Relaxed surfaces of Cu2ZnSnS4 (I-42m)

Miller indices refer to the conventional cell with roughly a = 5.4 Å, c = 10.8 Å. A slab's termination, or an adsorbate's site, needn't be the most stable one. Unless it was free, the lattice is the bulk crystal's, which may come from another functional.

A (001) slab (4 Cu, 8 S, 2 Sn and 2 Zn atoms), relaxed in r2SCAN+rVV10:
16
Lattice="5.3815 0 0 0 5.3815 0 0 0 25.0879" pbc="T T F"
Cu 0 2.691 8.171
S 3.926 1.173 8.356
S 1.456 4.208 8.356
Zn 0 0 9.809
Sn 2.691 2.691 9.827
S 1.296 1.31 11.279
S 4.085 4.071 11.279
Cu 2.691 0 12.529
Cu 0 2.691 12.559
S 3.987 1.38 13.808
S 1.395 4.001 13.808
Sn 0 0 15.261
Zn 2.691 2.691 15.279
S 1.235 1.518 16.731
S 4.146 3.864 16.731
Cu 2.691 0 16.917

A (001) slab with S2SnZn beyond the crystal's formula (10 Cu, 22 S, 6 Sn and 6 Zn atoms), relaxed in r2SCAN+rVV10:
44
Lattice="5.3815 0 0 0 10.763 0 0 0 30.4918" pbc="T T F"
Cu 2.725 10.679 8.238
S 1.178 1.375 8.357
S 4.005 4.19 8.45
S 4.244 9.212 8.426
Sn 2.483 7.756 9.558
Sn 2.676 2.697 9.716
Zn 5.378 10.671 9.836
Zn 5.044 5.076 10.211
S 4.073 1.329 11.241
S 1.41 9.447 11.232
S 1.382 4.063 11.331
S 4.11 6.803 11.327
Cu 2.725 0.008 12.495
Cu 0.01 2.67 12.513
Cu 2.771 5.433 12.525
Cu 0.095 8.163 12.509
S 1.405 1.379 13.797
S 4.016 3.984 13.815
S 1.416 6.779 13.803
S 4.019 9.388 13.804
Zn 2.699 2.691 15.246
Sn 0.028 5.385 15.238
Zn 2.726 8.072 15.246
Sn 0.028 10.759 15.254
S 4.016 1.397 16.677
S 1.405 4.002 16.695
S 4.019 6.757 16.688
S 1.416 9.366 16.689
Cu 0.01 2.711 17.979
Cu 2.725 5.374 17.997
Cu 0.095 7.982 17.983
Cu 2.771 10.711 17.967
S 1.382 1.319 19.16
S 4.11 9.342 19.165
S 4.073 4.053 19.251
S 1.41 6.698 19.26
Zn 5.044 0.306 20.281
Zn 5.378 5.473 20.656
Sn 2.676 2.685 20.776
Sn 2.483 8.389 20.934
S 4.005 1.191 22.042
S 1.178 4.007 22.135
S 4.244 6.933 22.065
Cu 2.725 5.465 22.254

A (001) slab with S4SnZn beyond the crystal's formula (6 Cu, 16 S, 4 Sn and 4 Zn atoms), relaxed in r2SCAN+rVV10:
30
Lattice="5.3815 0 0 0 10.763 0 0 0 25.0879" pbc="T T F"
Cu 2.695 10.757 8.234
S 1.174 1.461 8.392
S 4.07 4.114 8.389
S 1.301 6.663 8.398
S 4.217 9.292 8.402
Sn 2.71 2.787 9.754
Zn 5.377 5.381 9.769
Sn 2.673 7.975 9.762
Zn 0.008 10.762 9.819
S 4.05 1.32 11.26
S 1.296 4.081 11.299
S 4.082 6.684 11.315
S 1.338 9.438 11.277
Cu 5.374 2.682 12.537
Cu 0.007 8.081 12.542
Cu 2.698 10.754 12.546
Cu 2.683 5.39 12.55
S 1.391 1.388 13.773
S 3.987 3.991 13.789
S 1.36 6.753 13.828
S 4.029 9.397 13.81
Sn 5.364 0.097 15.325
Zn 2.686 2.691 15.319
Sn 0.02 5.285 15.334
Zn 2.698 8.073 15.269
S 3.992 1.409 16.69
S 1.379 3.959 16.698
S 3.865 6.611 16.696
S 1.526 9.543 16.686
Cu 0.004 8.079 16.854

A (001) slab with S6Sn4 beyond the crystal's formula (8 Cu, 22 S, 8 Sn and 4 Zn atoms), relaxed in r2SCAN+rVV10:
42
Lattice="5.3815 0 0 0 10.763 0 0 0 30.4918" pbc="T T F"
S 4.123 7.451 7.848
S 3.943 1.198 8.367
Sn 1.582 6.784 8.455
S 1.552 9.358 8.536
Sn 4.573 9.661 8.596
Cu 2.624 0.051 9.981
Cu 4.872 2.217 10.062
S 3.997 4.082 10.965
S 1.238 6.718 11.122
S 1.232 1.33 11.162
S 4.098 9.498 11.247
Zn 5.329 5.282 12.447
Sn 2.702 2.747 12.503
Sn 2.657 8.014 12.537
Zn 0.037 0.038 12.674
S 4.076 6.636 13.946
S 4.039 1.349 14.004
S 1.279 4.081 13.958
S 1.342 9.436 14.024
Cu 2.683 5.361 15.233
Cu 5.363 8.031 15.209
Cu 2.672 0.041 15.282
Cu 5.374 2.711 15.259
S 1.385 1.436 16.546
S 3.969 3.991 16.534
S 1.348 6.723 16.487
S 4.033 9.399 16.467
Zn 2.728 8.034 17.818
Sn 5.348 0.059 17.955
Zn 2.638 2.791 18.044
Sn 0.011 5.325 17.989
S 1.407 9.338 19.245
S 3.923 6.742 19.33
S 3.928 1.354 19.369
S 1.306 3.99 19.527
Cu 2.181 5.855 20.43
Cu 5.315 8.021 20.511
Sn 1.882 9.175 21.896
Sn 4.273 1.289 22.037
S 4.243 9.477 21.956
S 1.252 6.874 22.125
S 1.432 0.621 22.644
